Relaxed structures from a DFT study of B at the coincidence interface of Mo(110) with TiN(001)

They can include metastable forms and reference structures, such as a clean host or a free molecule. Learned potentials proposed many of the starting structures, and made any amorphous part.

A periodic cell (BMo70N40Ti40), relaxed in r2SCAN with the first 32 atoms held:
151
Lattice="8.1857 0 0 1.819 10.29 0 0 0 22.2019" pbc="T T T"
N 4.09 0.006 18.455
N 6.087 2.063 18.514
N 3.911 8.24 18.514
N 8.182 0.006 18.633
Ti 6.169 0.065 18.627
Ti 4.034 2.012 18.583
Ti 6.021 4.099 18.626
Ti 3.978 6.204 18.626
Ti 5.964 8.291 18.583
Ti 3.829 10.238 18.627
N 2.019 2.012 18.674
Ti 8.172 2.114 18.725
N 4.009 4.093 18.707
N 8.087 4.115 18.713
Ti 1.993 4.153 18.685
N 1.911 6.188 18.713
N 5.989 6.21 18.707
Ti 8.005 6.15 18.685
Ti 1.826 8.189 18.725
N 7.979 8.291 18.674
Mo 4.085 3.926 20.912
Mo 5.914 6.377 20.912
Mo 2.296 1.406 21.02
Mo 7.702 8.897 21.02
Mo 7.676 1.219 21.227
Mo 5.025 1.287 21.184
Mo 6.89 3.856 21.203
Mo 3.109 6.447 21.203
Mo 4.973 9.016 21.184
Mo 2.322 9.084 21.227
Mo 1.296 3.853 21.275
Mo 8.702 6.45 21.275
Mo 4.091 0.007 1.064
Mo 3.177 2.606 1.113
Mo 5.882 2.581 1.1
Mo 5 5.151 1.094
Mo 4.117 7.723 1.1
Mo 6.823 7.697 1.113
Mo 1.37 0.049 1.159
Mo 0.459 2.555 1.172
Mo 2.303 5.147 1.154
Mo 7.697 5.159 1.155
Mo 9.541 7.749 1.172
Mo 8.629 10.256 1.159
Mo 4.999 1.3 3.349
Mo 5.003 9.004 3.349
Mo 2.288 1.291 3.351
Mo 7.719 1.294 3.369
Mo 1.362 3.862 3.368
Mo 4.098 3.866 3.355
Mo 6.815 3.869 3.362
Mo 3.186 6.435 3.362
Mo 5.903 6.44 3.356
Mo 8.639 6.443 3.368
Mo 2.283 9.011 3.369
Mo 7.713 9.015 3.351
Mo 4.092 0.007 5.546
Mo 1.366 0.01 5.584
Mo 6.817 0.006 5.584
Mo 0.479 2.57 5.584
Mo 3.19 2.593 5.595
Mo 5.917 2.592 5.559
Mo 2.276 5.153 5.582
Mo 5.001 5.152 5.603
Mo 7.727 5.153 5.582
Mo 4.086 7.713 5.559
Mo 6.812 7.711 5.594
Mo 9.523 7.736 5.584
Mo 2.337 1.27 7.821
Mo 5.04 1.335 7.758
Mo 7.736 1.271 7.809
Mo 1.356 3.82 7.811
Mo 4.107 3.897 7.839
Mo 6.91 3.887 7.777
Mo 3.094 6.421 7.777
Mo 5.895 6.409 7.838
Mo 8.645 6.488 7.813
Mo 2.268 9.037 7.809
Mo 4.962 8.974 7.756
Mo 7.668 9.036 7.819
B 4.092 0.006 9.438
Mo 6.409 0.171 9.967
Mo 8.403 2.413 10.007
Mo 1.604 7.889 10.006
Mo 3.594 10.135 9.969
Mo 3.749 2.181 10.066
Mo 5.778 4.034 10.088
Mo 2.119 4.556 10.114
Mo 7.888 5.738 10.113
Mo 4.226 6.26 10.087
Mo 6.261 8.12 10.06
Ti 4.092 0.005 11.869
Ti 8.184 0.005 12.106
Ti 1.994 2.079 12.146
Ti 6.099 2.062 12.138
Ti 3.904 8.238 12.136
Ti 8.008 8.221 12.146
N 6.141 0.013 12.158
N 4.028 2.05 12.198
N 8.15 2.073 12.194
Ti 3.995 4.143 12.228
Ti 8.1 4.107 12.23
Ti 1.901 6.194 12.227
Ti 6.008 6.157 12.226
N 1.853 8.228 12.194
N 5.975 8.25 12.195
N 3.861 10.287 12.159
N 1.962 4.143 12.279
N 6.04 4.097 12.253
N 3.963 6.203 12.253
N 8.041 6.158 12.278
N 4.091 0.005 14.238
Ti 6.133 0.013 14.283
N 8.183 0.005 14.28
Ti 4.039 2.042 14.299
N 1.998 2.06 14.319
N 6.093 2.06 14.284
Ti 8.147 2.058 14.304
Ti 6.039 4.107 14.348
Ti 3.961 6.194 14.348
Ti 1.854 8.243 14.302
N 3.908 8.241 14.284
N 8.002 8.24 14.317
Ti 5.962 8.258 14.298
Ti 3.868 10.288 14.281
Ti 1.962 4.124 14.369
N 4 4.118 14.363
N 8.092 4.121 14.367
N 1.909 6.181 14.366
N 6 6.182 14.362
Ti 8.039 6.177 14.369
N 2.042 0.006 16.446
Ti 4.09 0.006 16.444
N 6.139 0.006 16.446
Ti 8.183 0.006 16.478
Ti 1.99 2.052 16.506
N 4.045 2.059 16.451
Ti 6.101 2.051 16.454
N 8.142 2.058 16.487
N 1.951 4.119 16.534
Ti 3.994 4.114 16.529
N 6.049 4.123 16.5
Ti 8.101 4.109 16.513
Ti 1.898 6.192 16.515
N 3.95 6.18 16.5
Ti 6.006 6.189 16.528
N 8.049 6.183 16.534
N 1.857 8.244 16.487
N 5.955 8.243 16.45
Ti 3.898 8.25 16.454
Ti 8.009 8.251 16.506

A periodic cell (BMo70N40Ti40), relaxed in r2SCAN with the first 32 atoms held:
151
Lattice="8.1857 0 0 1.819 10.29 0 0 0 22.2019" pbc="T T T"
N 4.09 0.006 18.455
N 6.087 2.063 18.514
N 3.911 8.24 18.514
N 8.182 0.006 18.633
Ti 6.169 0.065 18.627
Ti 4.034 2.012 18.583
Ti 6.021 4.099 18.626
Ti 3.978 6.204 18.626
Ti 5.964 8.291 18.583
Ti 3.829 10.238 18.627
N 2.019 2.012 18.674
Ti 8.172 2.114 18.725
N 4.009 4.093 18.707
N 8.087 4.115 18.713
Ti 1.993 4.153 18.685
N 1.911 6.188 18.713
N 5.989 6.21 18.707
Ti 8.005 6.15 18.685
Ti 1.826 8.189 18.725
N 7.979 8.291 18.674
Mo 4.085 3.926 20.912
Mo 5.914 6.377 20.912
Mo 2.296 1.406 21.02
Mo 7.702 8.897 21.02
Mo 7.676 1.219 21.227
Mo 5.025 1.287 21.184
Mo 6.89 3.856 21.203
Mo 3.109 6.447 21.203
Mo 4.973 9.016 21.184
Mo 2.322 9.084 21.227
Mo 1.296 3.853 21.275
Mo 8.702 6.45 21.275
Mo 3.172 2.594 1.114
Mo 5.877 2.571 1.099
Mo 4.994 5.139 1.096
Mo 4.114 7.71 1.1
Mo 6.817 7.681 1.111
Mo 5.904 10.286 1.065
Mo 1.364 0.035 1.159
Mo 0.453 2.541 1.171
Mo 2.298 5.133 1.153
Mo 7.691 5.146 1.155
Mo 9.538 7.737 1.174
Mo 8.623 10.242 1.158
Mo 7.702 8.989 3.348
Mo 2.276 1.269 3.353
Mo 4.983 1.27 3.35
Mo 7.709 1.271 3.371
Mo 1.352 3.838 3.368
Mo 4.089 3.842 3.355
Mo 6.803 3.845 3.358
Mo 3.181 6.411 3.363
Mo 5.891 6.412 3.357
Mo 8.63 6.415 3.369
Mo 2.278 8.984 3.366
Mo 4.994 8.982 3.352
Mo 5.886 2.539 5.562
Mo 8.628 2.541 5.58
Mo 3.165 2.558 5.592
Mo 2.272 5.109 5.581
Mo 4.996 5.116 5.612
Mo 7.708 5.114 5.569
Mo 4.081 7.689 5.575
Mo 6.794 7.679 5.595
Mo 9.521 7.694 5.569
Mo 5.886 10.25 5.55
Mo 8.627 10.241 5.565
Mo 3.169 10.268 5.59
Mo 4.994 1.234 7.711
Mo 7.699 1.226 7.808
Mo 2.281 1.258 7.808
Mo 1.33 3.794 7.813
Mo 6.851 3.787 7.807
Mo 3.096 6.383 7.75
Mo 8.649 6.43 7.78
Mo 7.681 8.947 7.781
Mo 2.244 8.995 7.801
Mo 4.11 3.846 7.858
Mo 5.901 6.366 7.853
Mo 4.931 8.919 7.851
B 6.123 2.174 9.489
Mo 3.771 2.057 9.99
Mo 8.361 2.463 9.997
Mo 1.667 7.863 10.034
Mo 6.226 8.254 10.034
Mo 3.594 10.135 9.962
Mo 8.279 10.273 9.982
Mo 2.232 4.528 10.101
Mo 7.889 5.83 10.11
Mo 4.127 6.371 10.112
Mo 5.762 4.305 10.159
Ti 6.097 2.084 11.909
Ti 4.089 0.015 12.049
Ti 0.009 0.024 12.115
Ti 2.009 2.095 12.111
Ti 8.004 8.23 12.146
N 2.038 0.026 12.167
N 6.158 0.031 12.152
N 4.052 2.071 12.175
N 8.148 2.099 12.177
Ti 8.109 4.135 12.205
Ti 3.995 4.152 12.23
Ti 1.902 6.201 12.244
N 1.856 8.242 12.215
Ti 3.909 8.275 12.171
N 5.971 8.272 12.209
N 6.036 4.121 12.264
N 1.969 4.154 12.264
N 3.957 6.229 12.273
Ti 6.012 6.217 12.258
N 8.044 6.18 12.278
N 4.095 0.022 14.236
Ti 2.041 0.023 14.28
Ti 6.145 0.037 14.276
N 8.185 0.023 14.284
N 2.002 2.077 14.304
Ti 4.055 2.06 14.299
N 6.098 2.074 14.265
Ti 8.137 2.079 14.298
Ti 6.043 4.115 14.348
Ti 1.855 8.256 14.318
N 3.91 8.258 14.303
Ti 5.965 8.269 14.308
N 8.005 8.257 14.323
Ti 1.964 4.133 14.359
N 4.003 4.133 14.361
N 8.096 4.136 14.355
N 1.909 6.193 14.372
Ti 3.962 6.207 14.356
N 6.003 6.192 14.373
Ti 8.042 6.188 14.373
N 2.041 0.015 16.447
Ti 4.093 0.017 16.436
N 6.14 0.014 16.442
N 4.047 2.066 16.448
Ti 8.181 0.017 16.478
Ti 1.991 2.06 16.502
Ti 6.104 2.058 16.467
N 8.141 2.065 16.482
N 1.952 4.125 16.531
Ti 3.996 4.117 16.526
N 6.051 4.126 16.499
Ti 8.101 4.114 16.509
Ti 1.9 6.196 16.515
N 3.952 6.186 16.504
Ti 6.008 6.19 16.525
N 8.051 6.19 16.535
N 5.958 8.249 16.456
N 1.858 8.251 16.493
Ti 3.897 8.259 16.459
Ti 8.013 8.257 16.512

A periodic cell (BMo70N40Ti40), relaxed in r2SCAN with the first 32 atoms held:
151
Lattice="8.1857 0 0 1.819 10.29 0 0 0 22.2019" pbc="T T T"
N 4.09 0.006 18.455
N 6.087 2.063 18.514
N 3.911 8.24 18.514
N 8.182 0.006 18.633
Ti 6.169 0.065 18.627
Ti 4.034 2.012 18.583
Ti 6.021 4.099 18.626
Ti 3.978 6.204 18.626
Ti 5.964 8.291 18.583
Ti 3.829 10.238 18.627
N 2.019 2.012 18.674
Ti 8.172 2.114 18.725
N 4.009 4.093 18.707
N 8.087 4.115 18.713
Ti 1.993 4.153 18.685
N 1.911 6.188 18.713
N 5.989 6.21 18.707
Ti 8.005 6.15 18.685
Ti 1.826 8.189 18.725
N 7.979 8.291 18.674
Mo 4.085 3.926 20.912
Mo 5.914 6.377 20.912
Mo 2.296 1.406 21.02
Mo 7.702 8.897 21.02
Mo 7.676 1.219 21.227
Mo 5.025 1.287 21.184
Mo 6.89 3.856 21.203
Mo 3.109 6.447 21.203
Mo 4.973 9.016 21.184
Mo 2.322 9.084 21.227
Mo 1.296 3.853 21.275
Mo 8.702 6.45 21.275
Mo 5.884 2.535 1.103
Mo 3.179 2.558 1.113
Mo 2.307 5.1 1.149
Mo 5.001 5.106 1.098
Mo 4.12 7.678 1.098
Mo 6.822 7.651 1.111
Mo 5.912 10.25 1.065
Mo 0.46 2.504 1.17
Mo 7.699 5.113 1.154
Mo 9.544 7.7 1.176
Mo 8.63 10.204 1.156
Mo 3.191 10.287 1.165
Mo 2.299 1.196 3.352
Mo 5.003 1.202 3.353
Mo 7.721 1.204 3.364
Mo 1.369 3.77 3.371
Mo 4.103 3.775 3.352
Mo 6.815 3.776 3.355
Mo 3.192 6.348 3.359
Mo 8.643 6.348 3.365
Mo 5.906 6.35 3.356
Mo 2.287 8.919 3.369
Mo 5.015 8.916 3.359
Mo 7.716 8.918 3.355
Mo 0.471 2.425 5.552
Mo 5.903 2.439 5.558
Mo 3.203 2.454 5.6
Mo 2.288 5.014 5.569
Mo 5.002 5.028 5.59
Mo 7.724 5.011 5.569
Mo 1.351 7.588 5.576
Mo 4.104 7.585 5.575
Mo 6.84 7.583 5.614
Mo 3.181 10.165 5.57
Mo 5.923 10.155 5.576
Mo 8.628 10.152 5.593
Mo 6.879 3.682 7.712
Mo 2.289 1.127 7.782
Mo 7.714 1.08 7.768
Mo 1.386 3.627 7.791
Mo 4.135 3.718 7.837
Mo 8.707 6.185 7.823
Mo 3.139 6.253 7.783
Mo 4.933 8.811 7.767
Mo 2.273 8.873 7.785
Mo 4.995 1.103 7.876
Mo 5.929 6.29 7.85
Mo 7.729 8.772 7.887
B 8.099 4.392 9.54
Mo 6.372 0.119 9.982
Mo 3.704 2.087 9.986
Mo 8.424 2.204 9.978
Mo 5.766 4.185 10.032
Mo 2.11 4.687 10.029
Mo 3.606 10.125 10.008
Mo 4.268 6.494 10.089
Mo 1.738 7.917 10.085
Mo 5.999 8.485 10.123
Mo 7.674 6.498 10.16
Ti 8.078 4.225 11.931
Ti 4.063 0.116 12.142
Ti 8.161 0.07 12.13
Ti 6.071 2.135 12.076
Ti 1.977 2.16 12.123
Ti 3.98 4.212 12.141
N 2.008 0.081 12.198
N 6.128 0.101 12.177
N 4.012 2.147 12.181
N 8.129 2.162 12.162
N 1.935 4.225 12.205
N 6.037 4.184 12.207
Ti 1.898 6.26 12.209
Ti 5.971 6.261 12.247
N 1.835 8.305 12.23
Ti 3.88 8.319 12.22
Ti 7.988 8.342 12.236
N 8.009 6.25 12.274
N 3.948 6.268 12.271
N 5.929 8.357 12.259
Ti 2.017 0.07 14.303
N 4.075 0.071 14.275
Ti 6.132 0.08 14.295
N 8.168 0.072 14.298
N 1.981 2.127 14.305
Ti 4.025 2.124 14.297
N 6.079 2.123 14.258
Ti 8.127 2.139 14.292
Ti 1.931 4.18 14.342
N 3.986 4.176 14.328
Ti 6.043 4.16 14.33
N 8.079 4.176 14.319
Ti 1.84 8.294 14.33
N 3.892 8.296 14.326
Ti 5.944 8.31 14.326
N 1.892 6.236 14.358
Ti 3.944 6.23 14.363
N 5.987 6.231 14.367
Ti 8.029 6.218 14.37
N 7.986 8.292 14.351
Ti 4.082 0.039 16.442
N 2.031 0.037 16.457
N 6.134 0.036 16.451
Ti 8.176 0.041 16.491
Ti 1.979 2.088 16.499
N 4.036 2.091 16.45
Ti 6.096 2.086 16.453
N 8.132 2.089 16.478
N 1.942 4.146 16.518
Ti 3.987 4.141 16.525
N 6.043 4.148 16.489
Ti 8.093 4.135 16.518
Ti 1.891 6.21 16.512
N 3.943 6.205 16.504
Ti 6 6.206 16.526
N 8.042 6.207 16.532
N 1.851 8.271 16.499
Ti 3.886 8.274 16.462
N 5.949 8.267 16.465
Ti 8.005 8.274 16.502

A periodic cell (BMo70N40Ti40), relaxed in r2SCAN with the first 32 atoms held:
151
Lattice="8.1857 0 0 1.819 10.29 0 0 0 22.2019" pbc="T T T"
N 4.09 0.006 18.455
N 6.087 2.063 18.514
N 3.911 8.24 18.514
N 8.182 0.006 18.633
Ti 6.169 0.065 18.627
Ti 4.034 2.012 18.583
Ti 6.021 4.099 18.626
Ti 3.978 6.204 18.626
Ti 5.964 8.291 18.583
Ti 3.829 10.238 18.627
N 2.019 2.012 18.674
Ti 8.172 2.114 18.725
N 4.009 4.093 18.707
N 8.087 4.115 18.713
Ti 1.993 4.153 18.685
N 1.911 6.188 18.713
N 5.989 6.21 18.707
Ti 8.005 6.15 18.685
Ti 1.826 8.189 18.725
N 7.979 8.291 18.674
Mo 4.085 3.926 20.912
Mo 5.914 6.377 20.912
Mo 2.296 1.406 21.02
Mo 7.702 8.897 21.02
Mo 7.676 1.219 21.227
Mo 5.025 1.287 21.184
Mo 6.89 3.856 21.203
Mo 3.109 6.447 21.203
Mo 4.973 9.016 21.184
Mo 2.322 9.084 21.227
Mo 1.296 3.853 21.275
Mo 8.702 6.45 21.275
Mo 4.09 0.008 1.065
Mo 3.178 2.606 1.111
Mo 5.881 2.582 1.097
Mo 5 5.151 1.094
Mo 4.117 7.723 1.097
Mo 6.821 7.696 1.111
Mo 1.37 0.048 1.158
Mo 0.457 2.553 1.17
Mo 2.302 5.146 1.151
Mo 7.697 5.159 1.151
Mo 9.542 7.75 1.17
Mo 8.628 10.255 1.157
Mo 2.287 1.29 3.347
Mo 7.711 9.014 3.347
Mo 4.99 1.298 3.353
Mo 7.716 1.293 3.365
Mo 1.362 3.863 3.362
Mo 4.096 3.867 3.351
Mo 6.809 3.867 3.355
Mo 3.189 6.436 3.355
Mo 5.903 6.438 3.352
Mo 8.637 6.44 3.363
Mo 2.283 9.011 3.364
Mo 5.008 9.004 3.353
Mo 4.09 0.006 5.549
Mo 0.459 2.582 5.549
Mo 9.54 7.722 5.55
Mo 1.372 0.011 5.576
Mo 6.807 0.003 5.576
Mo 3.179 2.588 5.597
Mo 5.901 2.586 5.565
Mo 2.274 5.153 5.576
Mo 4.999 5.152 5.593
Mo 7.725 5.151 5.576
Mo 4.098 7.717 5.565
Mo 6.819 7.715 5.597
Mo 2.298 1.311 7.766
Mo 7.698 1.266 7.758
Mo 4.993 1.36 7.832
Mo 1.329 3.825 7.812
Mo 4.082 3.917 7.831
Mo 6.884 3.877 7.77
Mo 3.116 6.428 7.771
Mo 5.916 6.385 7.829
Mo 8.67 6.482 7.815
Mo 5.003 8.943 7.831
Mo 2.301 9.04 7.759
Mo 7.7 8.992 7.766
B 0.001 0.008 9.682
Mo 6.056 0.185 10.011
Mo 8.356 2.394 9.985
Mo 1.647 7.908 9.985
Mo 3.949 10.12 10.014
Mo 3.721 2.108 10.068
Mo 5.742 4.022 10.087
Mo 2.184 4.529 10.099
Mo 7.821 5.766 10.098
Mo 4.257 6.274 10.086
Mo 6.285 8.192 10.064
Ti 8.184 0.006 11.93
Ti 4.092 0.004 12.118
Ti 1.995 2.087 12.15
Ti 8.007 8.212 12.149
N 2.036 0.001 12.186
N 6.147 0.009 12.185
N 4.02 2.064 12.224
Ti 6.078 2.063 12.153
N 8.146 2.059 12.174
Ti 3.992 4.146 12.228
Ti 8.101 4.106 12.195
Ti 1.9 6.195 12.194
Ti 6.009 6.155 12.226
N 1.856 8.242 12.174
Ti 3.923 8.237 12.151
N 5.983 8.235 12.222
N 1.958 4.145 12.272
N 6.039 4.094 12.255
N 3.962 6.205 12.255
N 8.043 6.155 12.272
Ti 2.029 0 14.288
N 4.091 0.005 14.263
Ti 6.153 0.011 14.288
N 8.183 0.005 14.289
N 1.996 2.063 14.322
Ti 4.036 2.056 14.311
N 6.093 2.059 14.29
Ti 8.146 2.052 14.302
Ti 1.854 8.249 14.299
N 3.907 8.242 14.29
Ti 5.964 8.245 14.31
N 8.004 8.237 14.321
Ti 1.956 4.129 14.366
N 3.998 4.124 14.366
Ti 6.043 4.106 14.35
N 8.092 4.118 14.355
N 1.908 6.183 14.356
Ti 3.957 6.195 14.351
N 6.002 6.177 14.365
Ti 8.044 6.172 14.367
N 2.039 0.008 16.45
Ti 4.09 0.006 16.439
N 6.141 0.005 16.449
Ti 8.183 0.006 16.5
Ti 1.986 2.054 16.508
N 4.043 2.062 16.457
Ti 6.104 2.053 16.454
N 8.141 2.057 16.485
N 1.95 4.12 16.532
Ti 3.993 4.116 16.534
N 6.049 4.123 16.501
Ti 8.1 4.11 16.512
Ti 1.899 6.192 16.514
N 3.95 6.18 16.501
Ti 6.006 6.186 16.534
N 8.049 6.182 16.532
N 1.858 8.245 16.485
Ti 3.895 8.249 16.454
N 5.956 8.24 16.457
Ti 8.014 8.248 16.508

A periodic cell (BMo70N40Ti40), relaxed in r2SCAN with the first 32 atoms held:
151
Lattice="8.1857 0 0 1.819 10.29 0 0 0 22.2019" pbc="T T T"
N 4.09 0.006 18.455
N 6.087 2.063 18.514
N 3.911 8.24 18.514
N 8.182 0.006 18.633
Ti 6.169 0.065 18.627
Ti 4.034 2.012 18.583
Ti 6.021 4.099 18.626
Ti 3.978 6.204 18.626
Ti 5.964 8.291 18.583
Ti 3.829 10.238 18.627
N 2.019 2.012 18.674
Ti 8.172 2.114 18.725
N 4.009 4.093 18.707
N 8.087 4.115 18.713
Ti 1.993 4.153 18.685
N 1.911 6.188 18.713
N 5.989 6.21 18.707
Ti 8.005 6.15 18.685
Ti 1.826 8.189 18.725
N 7.979 8.291 18.674
Mo 4.085 3.926 20.912
Mo 5.914 6.377 20.912
Mo 2.296 1.406 21.02
Mo 7.702 8.897 21.02
Mo 7.676 1.219 21.227
Mo 5.025 1.287 21.184
Mo 6.89 3.856 21.203
Mo 3.109 6.447 21.203
Mo 4.973 9.016 21.184
Mo 2.322 9.084 21.227
Mo 1.296 3.853 21.275
Mo 8.702 6.45 21.275
Mo 3.178 2.589 1.111
Mo 5.881 2.565 1.098
Mo 5 5.134 1.094
Mo 4.119 7.706 1.098
Mo 6.822 7.678 1.111
Mo 5.909 10.28 1.063
Mo 1.371 0.03 1.157
Mo 0.458 2.537 1.17
Mo 2.304 5.129 1.15
Mo 7.696 5.141 1.152
Mo 9.543 7.73 1.172
Mo 8.628 10.237 1.157
Mo 2.29 1.257 3.347
Mo 5.009 8.97 3.347
Mo 7.713 8.977 3.346
Mo 4.998 1.261 3.354
Mo 7.718 1.262 3.362
Mo 1.363 3.828 3.364
Mo 4.099 3.832 3.351
Mo 6.809 3.836 3.358
Mo 3.193 6.402 3.357
Mo 5.902 6.405 3.356
Mo 8.642 6.406 3.365
Mo 2.285 8.975 3.365
Mo 3.189 10.235 5.549
Mo 0.458 2.523 5.565
Mo 3.189 2.546 5.592
Mo 5.908 2.531 5.554
Mo 2.278 5.101 5.571
Mo 4.996 5.102 5.607
Mo 7.723 5.099 5.574
Mo 1.357 7.675 5.571
Mo 4.099 7.671 5.576
Mo 6.816 7.666 5.592
Mo 5.912 10.239 5.558
Mo 8.642 10.232 5.579
Mo 2.316 1.235 7.737
Mo 5.052 1.216 7.793
Mo 7.72 1.187 7.758
Mo 1.324 3.767 7.806
Mo 4.114 3.828 7.831
Mo 6.866 3.828 7.787
Mo 3.105 6.36 7.776
Mo 5.908 6.371 7.836
Mo 8.668 6.411 7.792
Mo 4.966 8.895 7.834
Mo 7.718 8.927 7.789
Mo 2.286 8.979 7.809
B 1.984 2.305 9.695
Mo 3.615 10.181 9.938
Mo 6.416 0.066 9.992
Mo 8.043 2.47 10.01
Mo 1.626 7.864 10.018
Mo 4.085 2.066 10.064
Mo 5.737 4.171 10.124
Mo 2.144 4.593 10.073
Mo 7.769 5.886 10.11
Mo 4.256 6.369 10.088
Mo 6.227 8.316 10.059
Ti 1.984 2.121 11.96
Ti 4.091 0.033 12.085
Ti 8.18 0.025 12.116
N 2.029 0.051 12.147
Ti 3.899 8.283 12.133
N 6.153 0.029 12.181
N 4.026 2.087 12.214
Ti 6.084 2.088 12.161
N 8.135 2.102 12.188
Ti 8.079 4.148 12.208
N 1.954 4.161 12.236
Ti 3.985 4.177 12.22
Ti 1.896 6.214 12.207
Ti 5.993 6.22 12.243
Ti 7.997 8.238 12.153
N 1.847 8.252 12.2
N 5.96 8.288 12.221
N 6.022 4.145 12.28
N 3.952 6.24 12.267
N 8.031 6.191 12.283
Ti 2.029 0.038 14.275
N 4.085 0.032 14.251
Ti 6.141 0.029 14.287
N 8.178 0.029 14.286
N 1.991 2.086 14.312
Ti 4.028 2.074 14.303
N 6.088 2.081 14.294
Ti 8.145 2.086 14.305
Ti 1.854 8.259 14.309
N 3.902 8.27 14.291
Ti 5.952 8.278 14.31
N 7.998 8.258 14.326
Ti 1.954 4.136 14.36
N 3.992 4.144 14.358
Ti 6.033 4.135 14.36
N 8.088 4.143 14.355
N 1.903 6.199 14.359
Ti 3.951 6.217 14.356
N 5.995 6.205 14.372
Ti 8.037 6.194 14.374
N 2.037 0.019 16.445
Ti 4.084 0.018 16.438
N 6.138 0.016 16.45
Ti 8.182 0.018 16.482
Ti 1.986 2.065 16.521
N 4.039 2.071 16.453
Ti 6.098 2.063 16.456
N 8.139 2.068 16.486
N 1.947 4.128 16.528
Ti 3.988 4.125 16.529
N 6.046 4.133 16.504
Ti 8.099 4.119 16.505
Ti 1.897 6.2 16.513
N 3.947 6.191 16.501
Ti 6.003 6.197 16.535
N 8.047 6.193 16.536
N 1.855 8.254 16.488
Ti 3.893 8.261 16.461
N 5.953 8.252 16.456
Ti 8.009 8.259 16.513

A periodic cell (BMo70N40Ti40), relaxed in r2SCAN with the first 32 atoms held:
151
Lattice="8.1857 0 0 1.819 10.29 0 0 0 22.2019" pbc="T T T"
N 4.09 0.006 18.455
N 6.087 2.063 18.514
N 3.911 8.24 18.514
N 8.182 0.006 18.633
Ti 6.169 0.065 18.627
Ti 4.034 2.012 18.583
Ti 6.021 4.099 18.626
Ti 3.978 6.204 18.626
Ti 5.964 8.291 18.583
Ti 3.829 10.238 18.627
N 2.019 2.012 18.674
Ti 8.172 2.114 18.725
N 4.009 4.093 18.707
N 8.087 4.115 18.713
Ti 1.993 4.153 18.685
N 1.911 6.188 18.713
N 5.989 6.21 18.707
Ti 8.005 6.15 18.685
Ti 1.826 8.189 18.725
N 7.979 8.291 18.674
Mo 4.085 3.926 20.912
Mo 5.914 6.377 20.912
Mo 2.296 1.406 21.02
Mo 7.702 8.897 21.02
Mo 7.676 1.219 21.227
Mo 5.025 1.287 21.184
Mo 6.89 3.856 21.203
Mo 3.109 6.447 21.203
Mo 4.973 9.016 21.184
Mo 2.322 9.084 21.227
Mo 1.296 3.853 21.275
Mo 8.702 6.45 21.275
Mo 5.891 2.531 1.1
Mo 3.187 2.554 1.109
Mo 2.314 5.097 1.149
Mo 5.01 5.103 1.095
Mo 6.831 7.648 1.109
Mo 4.128 7.673 1.096
Mo 5.919 10.246 1.065
Mo 0.467 2.5 1.166
Mo 7.707 5.108 1.155
Mo 1.366 7.697 1.174
Mo 8.639 10.201 1.157
Mo 3.198 10.282 1.161
Mo 5.023 1.189 3.346
Mo 4.122 3.765 3.346
Mo 2.311 1.188 3.351
Mo 7.737 1.194 3.359
Mo 1.386 3.765 3.362
Mo 6.836 3.768 3.355
Mo 3.209 6.338 3.356
Mo 5.921 6.343 3.354
Mo 8.657 6.344 3.365
Mo 2.305 8.912 3.369
Mo 5.032 8.907 3.356
Mo 7.735 8.912 3.358
Mo 0.491 2.42 5.561
Mo 3.22 2.416 5.551
Mo 5.939 2.424 5.557
Mo 2.311 5.001 5.559
Mo 5.033 5.016 5.587
Mo 7.755 5.01 5.555
Mo 1.39 7.574 5.582
Mo 4.121 7.571 5.586
Mo 6.847 7.574 5.608
Mo 3.209 10.148 5.577
Mo 5.94 10.14 5.573
Mo 8.658 10.139 5.601
Mo 1.389 3.617 7.749
Mo 4.156 3.653 7.728
Mo 2.32 1.116 7.791
Mo 7.751 1.088 7.783
Mo 6.946 3.706 7.771
Mo 3.184 6.194 7.828
Mo 5.953 6.243 7.841
Mo 8.745 6.267 7.771
Mo 4.964 8.793 7.794
Mo 7.75 8.794 7.836
Mo 2.314 8.857 7.815
Mo 5.025 1.063 7.861
B 3.909 4.501 9.745
Mo 3.705 2.132 9.95
Mo 6.392 0.174 10.013
Mo 8.355 2.298 9.988
Mo 1.817 4.713 10.023
Mo 3.581 10.119 9.988
Mo 5.988 4.217 10.095
Mo 7.639 6.269 10.107
Mo 4.158 6.725 10.129
Mo 1.595 7.956 10.077
Mo 6.172 8.485 10.095
Ti 3.939 4.246 12.011
Ti 4.051 0.127 12.107
Ti 8.149 0.081 12.129
Ti 1.963 2.162 12.117
Ti 6.063 2.157 12.097
N 1.998 0.097 12.185
N 6.116 0.117 12.191
N 3.996 2.175 12.16
N 8.119 2.156 12.184
N 1.914 4.229 12.213
N 5.993 4.202 12.241
Ti 8.053 4.216 12.182
Ti 1.858 6.271 12.214
Ti 5.959 6.286 12.237
N 1.813 8.315 12.239
Ti 3.864 8.348 12.187
Ti 7.962 8.33 12.227
N 3.922 6.288 12.267
N 7.989 6.268 12.288
N 5.922 8.369 12.251
Ti 2.013 0.074 14.294
N 4.064 0.085 14.263
Ti 6.115 0.09 14.291
N 8.157 0.074 14.3
N 1.971 2.132 14.304
Ti 4.011 2.139 14.291
N 6.066 2.133 14.27
Ti 8.118 2.131 14.296
Ti 1.933 4.186 14.348
N 3.968 4.187 14.332
Ti 6.009 4.175 14.329
N 8.064 4.182 14.338
Ti 1.826 8.303 14.336
N 3.88 8.301 14.321
Ti 5.934 8.322 14.327
N 1.879 6.244 14.36
Ti 3.93 6.238 14.361
N 5.97 6.243 14.367
Ti 8.012 6.235 14.375
N 7.974 8.307 14.351
Ti 4.076 0.042 16.442
N 4.03 2.095 16.447
N 2.026 0.04 16.453
N 6.128 0.04 16.452
Ti 8.171 0.044 16.492
Ti 1.977 2.091 16.504
Ti 6.086 2.089 16.455
N 8.127 2.092 16.484
N 1.937 4.149 16.52
Ti 3.98 4.145 16.544
Ti 8.084 4.14 16.503
N 6.033 4.153 16.491
Ti 1.887 6.215 16.512
N 3.936 6.208 16.502
Ti 5.989 6.214 16.532
N 8.034 6.213 16.535
N 1.845 8.274 16.503
Ti 3.881 8.278 16.464
N 5.941 8.273 16.464
Ti 7.999 8.28 16.506
